Relaxed surfaces of HfPt3 (Pm-3m)

Miller indices refer to the conventional cell with roughly a = 4.0 Å. A slab's termination, or an adsorbate's site, needn't be the most stable one. Unless it was free, the lattice is the bulk crystal's, which may come from another functional.

A (111) slab with C added as an adsorbate (CHf4Pt12), relaxed in RPBE with the first 8 atoms held:
17
Lattice="5.7407 0 0 2.8704 4.9716 0 0 0 22.031" pbc="T T F"
Pt 4.334 2.502 6.249
Pt 7.148 2.502 6.249
Pt 5.741 4.939 6.249
Hf 0 0 6.354
Hf 5.741 3.314 8.46
Pt 1.437 0.83 8.606
Pt 4.303 0.83 8.606
Pt 2.87 3.312 8.606
Hf 2.87 1.657 10.938
Pt 5.741 1.659 10.97
Pt 4.308 4.142 10.97
Pt 7.174 4.142 10.971
Hf 0.001 0 13.162
Pt 4.329 2.499 13.371
Pt 7.153 2.5 13.374
Pt 5.741 4.944 13.374
C 2.871 1.658 14.403

A (111) slab with C added as an adsorbate (CHf4Pt12), relaxed in RPBE with the first 8 atoms held:
17
Lattice="5.7407 0 0 2.8704 4.9716 0 0 0 22.031" pbc="T T F"
Pt 4.334 2.502 6.249
Pt 7.148 2.502 6.249
Pt 5.741 4.939 6.249
Hf 0 0 6.354
Hf 5.741 3.314 8.46
Pt 1.437 0.83 8.606
Pt 4.303 0.83 8.606
Pt 2.87 3.312 8.606
Pt 5.727 1.653 10.939
Pt 4.303 4.144 10.948
Pt 7.174 4.158 10.937
Hf 2.852 1.668 10.98
Pt 1.495 2.456 13.228
Pt 4.353 2.496 13.342
Hf 2.973 4.917 13.274
Pt 5.759 4.934 13.337
C 4.167 0.911 14.447
